Relaxed surfaces of Hf2Co3Ni4 (C2/m)

Miller indices refer to the conventional cell with roughly a = 4.6 Å, b = 8.1 Å, c = 6.3 Å, beta = 105.9°. A slab's termination, or an adsorbate's site, needn't be the most stable one. Unless it was free, the lattice is the bulk crystal's, which may come from another functional.

A (001) slab (6 Co, 4 Hf and 8 Ni atoms), relaxed in r2SCAN:
18
Lattice="4.6137 0 0 2.3068 4.0447 0 0 0 25.2704" pbc="T T F"
Ni 2.885 1.358 7.548
Ni 5.192 2.687 7.548
Hf 0.58 0 8.004
Co 2.883 0 9.594
Co 1.731 2.027 9.59
Co 4.038 2.018 9.59
Hf 0.599 0 11.259
Ni 2.878 1.343 11.703
Ni 5.184 2.702 11.703
Ni 1.171 1.343 13.567
Ni 3.478 2.702 13.567
Hf 3.45 0 14.012
Co 1.166 0 15.676
Co 2.318 2.027 15.681
Co 4.624 2.018 15.681
Hf 3.468 0 17.265
Ni 1.164 1.358 17.723
Ni 3.47 2.687 17.723

A (010) slab (18 Co, 12 Hf and 24 Ni atoms), relaxed in r2SCAN with the first 18 atoms held:
54
Lattice="4.6137 0 0 -1.1614 12.129 0 0 0 25.7933" pbc="T T F"
Ni 2.318 2.103 11.545
Ni 4.022 3.962 11.545
Ni -0.57 8.167 11.545
Ni 1.134 10.026 11.545
Co 1.153 0 12.226
Co 3.46 0 12.226
Co 0.573 6.064 12.226
Co 2.88 6.064 12.226
Ni 0.011 2.103 12.908
Ni 1.715 3.962 12.908
Ni 1.737 8.167 12.908
Ni 3.441 10.026 12.908
Co 0 0 14.249
Hf 2.293 1.639 14.249
Hf 4.047 4.426 14.249
Co 1.726 6.064 14.249
Hf -0.594 7.703 14.249
Hf 1.159 10.49 14.249
Ni 0.078 2.063 7.72
Ni 1.648 4.001 7.72
Ni 1.804 8.128 7.72
Ni 3.374 10.066 7.72
Co 1.113 0.02 8.202
Co 0.613 6.045 8.202
Co 2.839 6.084 8.202
Co 2.339 12.109 8.202
Ni 2.383 2.057 8.761
Ni 3.957 4.008 8.761
Ni -0.504 8.121 8.761
Ni 1.069 10.072 8.761
Co 2.307 0 10.183
Hf -0.004 1.641 10.234
Hf 1.73 4.424 10.234
Co -0.581 6.064 10.183
Hf 1.723 7.705 10.234
Hf 3.456 10.488 10.234
Ni 0.003 2.106 15.572
Ni 1.723 3.958 15.572
Ni 1.729 8.171 15.572
Ni 3.449 10.023 15.572
Co 1.157 0.005 16.292
Co 0.569 6.06 16.292
Co 2.883 6.069 16.292
Co 2.295 12.124 16.292
Ni 2.301 2.121 17.015
Ni 4.039 3.944 17.015
Ni -0.586 8.185 17.015
Ni 1.151 10.008 17.015
Hf -0.038 1.593 18.094
Hf 1.765 4.471 18.094
Hf 1.688 7.658 18.094
Hf 3.491 10.536 18.094
Co 2.307 0 18.345
Co -0.581 6.064 18.345

A (11-1) slab (18 Co, 12 Hf and 24 Ni atoms), relaxed in r2SCAN with the first 18 atoms held:
54
Lattice="4.6563 0 0 1.7953 13.1255 0 0 0 25.0729" pbc="T T F"
Hf 1.221 3.817 11.203
Hf 4.447 10.379 11.203
Ni 2.099 6.409 11.394
Ni 5.325 12.972 11.394
Co 3.556 2.298 11.819
Co 2.125 8.86 11.819
Ni 3.582 4.749 12.244
Ni 2.151 11.312 12.244
Hf 1.234 0.779 12.434
Hf 4.46 7.341 12.434
Ni 1.255 5.257 13.472
Ni 4.481 11.82 13.472
Co 2.413 3.063 13.671
Co 4.741 3.063 13.671
Co 3.311 9.626 13.671
Co 5.639 9.626 13.671
Ni 3.571 0.87 13.869
Ni 2.14 7.433 13.869
Hf 3.543 2.402 7.704
Hf 2.112 8.964 7.704
Ni 4.404 4.993 7.876
Ni 2.973 11.556 7.876
Co 1.217 0.753 8.008
Co 4.443 7.315 8.008
Ni 1.227 3.25 8.573
Ni 4.453 9.813 8.573
Hf 2.108 5.824 8.79
Hf 5.334 12.386 8.79
Ni 3.516 3.758 9.797
Ni 2.085 10.321 9.797
Co 2.377 1.535 9.93
Co 4.707 1.524 9.922
Co 3.276 8.087 9.922
Co 5.603 8.098 9.93
Ni 4.446 5.929 10.18
Ni 3.016 12.492 10.18
Hf 3.577 5.347 14.868
Hf 2.146 11.909 14.868
Ni 1.274 1.358 15.066
Ni 4.499 7.921 15.066
Co 1.265 3.877 15.543
Co 4.491 10.44 15.543
Hf 3.623 2.266 16.079
Hf 2.193 8.828 16.079
Ni 1.287 6.306 16.159
Ni 4.513 12.869 16.159
Ni 0.43 0.145 17.007
Ni 3.656 6.708 17.007
Ni 1.29 2.384 17.363
Co 2.5 4.597 17.371
Co 4.763 4.583 17.43
Ni 4.516 8.947 17.363
Co 3.333 11.146 17.43
Co 5.725 11.159 17.371

A (20-1) slab (30 Co, 20 Hf and 40 Ni atoms), relaxed in r2SCAN:
90
Lattice="8.0895 0 0 0 12.1845 0 0 0 26.4817" pbc="T T F"
Co 1.895 11.976 7.518
Co 6.195 11.976 7.518
Ni 1.251 3.687 8.609
Ni 6.839 3.687 8.609
Co 0 5.821 8.62
Ni 2.778 9.828 8.64
Ni 5.311 9.828 8.64
Co 4.045 11.91 8.554
Hf 4.045 4.008 8.658
Hf 0 10.223 8.688
Hf 0 1.341 8.908
Ni 2.744 1.772 8.871
Ni 5.346 1.772 8.871
Hf 4.045 7.522 8.891
Ni 1.281 7.918 8.918
Ni 6.809 7.918 8.918
Co 2.023 5.731 9.619
Co 6.066 5.731 9.619
Co 2.006 11.821 9.789
Co 6.084 11.821 9.789
Ni 2.719 3.525 10.732
Ni 5.371 3.525 10.732
Hf 0 4.005 10.824
Co 4.045 5.623 10.844
Ni 1.327 9.62 10.821
Ni 6.762 9.62 10.821
Hf 4.045 10.087 10.915
Co 0 11.714 10.996
Hf 4.045 1.188 11.123
Hf 0 7.264 11.07
Ni 2.727 7.725 11.079
Ni 5.363 7.725 11.079
Ni 1.335 1.627 11.164
Ni 6.755 1.627 11.164
Co 2.038 5.537 12.021
Co 6.052 5.537 12.021
Co 2.026 11.624 12.131
Co 6.063 11.624 12.131
Ni 1.347 3.339 13.026
Ni 6.743 3.339 13.026
Hf 4.045 3.802 13.095
Ni 2.699 9.425 13.097
Ni 5.39 9.425 13.097
Co 0 5.432 13.182
Hf 0 9.892 13.17
Hf 4.045 7.066 13.312
Co 4.045 11.526 13.301
Hf 0 0.971 13.387
Ni 1.345 7.532 13.385
Ni 6.744 7.532 13.385
Ni 2.698 1.434 13.456
Ni 5.391 1.434 13.456
Co 2.018 5.333 14.351
Co 6.071 5.333 14.351
Co 2.007 11.421 14.462
Co 6.083 11.421 14.462
Ni 2.71 3.146 15.319
Ni 5.38 3.146 15.319
Hf 0 3.585 15.359
Ni 1.318 9.233 15.403
Ni 6.771 9.233 15.403
Hf 4.045 9.694 15.412
Co 4.045 5.243 15.486
Hf 0 6.871 15.567
Co 0 11.335 15.638
Hf 4.045 0.768 15.658
Ni 2.718 7.337 15.661
Ni 5.372 7.337 15.661
Ni 1.326 1.248 15.75
Ni 6.764 1.248 15.75
Co 2.039 5.137 16.693
Co 6.051 5.137 16.693
Co 2.021 11.226 16.863
Co 6.068 11.226 16.863
Ni 1.301 3.001 17.611
Ni 6.789 3.001 17.611
Hf 4.045 3.431 17.574
Ni 2.764 9.04 17.565
Ni 5.326 9.04 17.565
Hf 0 9.436 17.591
Hf 0 0.765 17.824
Hf 4.045 6.735 17.794
Ni 1.266 7.13 17.842
Ni 6.823 7.13 17.842
Ni 2.794 1.086 17.873
Ni 5.296 1.086 17.873
Co 0 5.048 17.928
Co 4.045 11.136 17.863
Co 2.15 4.981 18.964
Co 5.939 4.981 18.964

A (130) slab (30 Co, 20 Hf and 40 Ni atoms), relaxed in r2SCAN:
90
Lattice="8.0159 0 0 2.9806 12.2534 0 0 0 26.522" pbc="T T F"
Co 7.867 0.017 7.526
Co 7.189 12.179 7.531
Ni 3.683 10.039 8.442
Ni 4.777 3.794 8.497
Ni 2.233 3.87 8.491
Ni 6.292 9.963 8.453
Co 5.011 12.094 8.508
Hf 7.544 4.234 8.643
Co 3.536 5.963 8.595
Hf 9.031 10.439 8.627
Ni 3.322 1.845 8.924
Ni 0.75 1.893 8.89
Hf 6.004 1.431 9.042
Ni 2.255 8.032 8.951
Ni 4.805 8.043 8.986
Hf 7.476 7.622 9.075
Co 1.542 5.808 9.656
Co 5.523 5.786 9.677
Co 3.025 11.922 9.776
Co 7.019 11.9 9.787
Ni 0.861 3.532 10.686
Ni 6.197 3.549 10.686
Hf 3.545 3.99 10.735
Ni 2.351 9.663 10.718
Ni 7.674 9.672 10.72
Hf 5.034 10.105 10.757
Co 7.555 5.636 10.911
Co 9.037 11.75 10.995
Hf 2.029 1.103 11.213
Hf 3.534 7.216 11.178
Ni 8.924 7.697 11.227
Ni 4.699 1.576 11.272
Ni 7.417 1.573 11.264
Ni 6.2 7.702 11.262
Co 1.538 5.464 12.067
Co 5.558 5.467 12.074
Co 3.036 11.586 12.121
Co 7.024 11.593 12.129
Ni 2.207 3.214 12.945
Ni 4.891 3.216 12.977
Hf 7.579 3.682 13.019
Ni 3.695 9.342 12.973
Ni 6.371 9.34 13.008
Hf 9.061 9.807 13.048
Co 3.558 5.301 13.231
Co 5.044 11.424 13.291
Hf 6.058 0.79 13.503
Ni 0.73 1.256 13.544
Hf 7.556 6.918 13.474
Ni 2.231 7.386 13.514
Ni 4.906 7.383 13.549
Ni 3.414 1.258 13.577
Co 1.578 5.132 14.393
Co 5.566 5.139 14.401
Co 3.044 11.258 14.448
Co 7.064 11.261 14.455
Ni 0.922 2.896 15.249
Ni 6.22 2.898 15.257
Hf 3.592 3.369 15.308
Ni 2.402 9.024 15.26
Ni 7.693 9.028 15.295
Hf 5.068 9.51 15.344
Co 7.581 4.975 15.527
Co 9.062 11.09 15.611
Hf 2.076 0.482 15.787
Ni 4.76 0.94 15.836
Ni 7.44 0.923 15.836
Hf 3.568 6.62 15.765
Ni 6.251 7.062 15.804
Ni 8.943 7.054 15.802
Co 1.583 4.825 16.735
Co 5.577 4.804 16.746
Co 3.079 10.939 16.845
Co 7.06 10.918 16.866
Hf 9.141 9.104 17.447
Hf 7.633 3.041 17.48
Ni 3.796 8.682 17.536
Ni 2.3 2.628 17.598
Ni 4.871 2.58 17.632
Ni 6.347 8.693 17.571
Hf 6.093 0.238 17.878
Hf 7.586 6.287 17.895
Co 5.066 10.762 17.927
Ni 3.389 0.602 18.03
Ni 0.845 0.678 18.025
Co 3.591 4.633 18.014
Ni 4.919 6.686 18.079
Ni 2.31 6.762 18.069
Co 1.413 4.547 18.991
Co 5.77 4.454 18.996
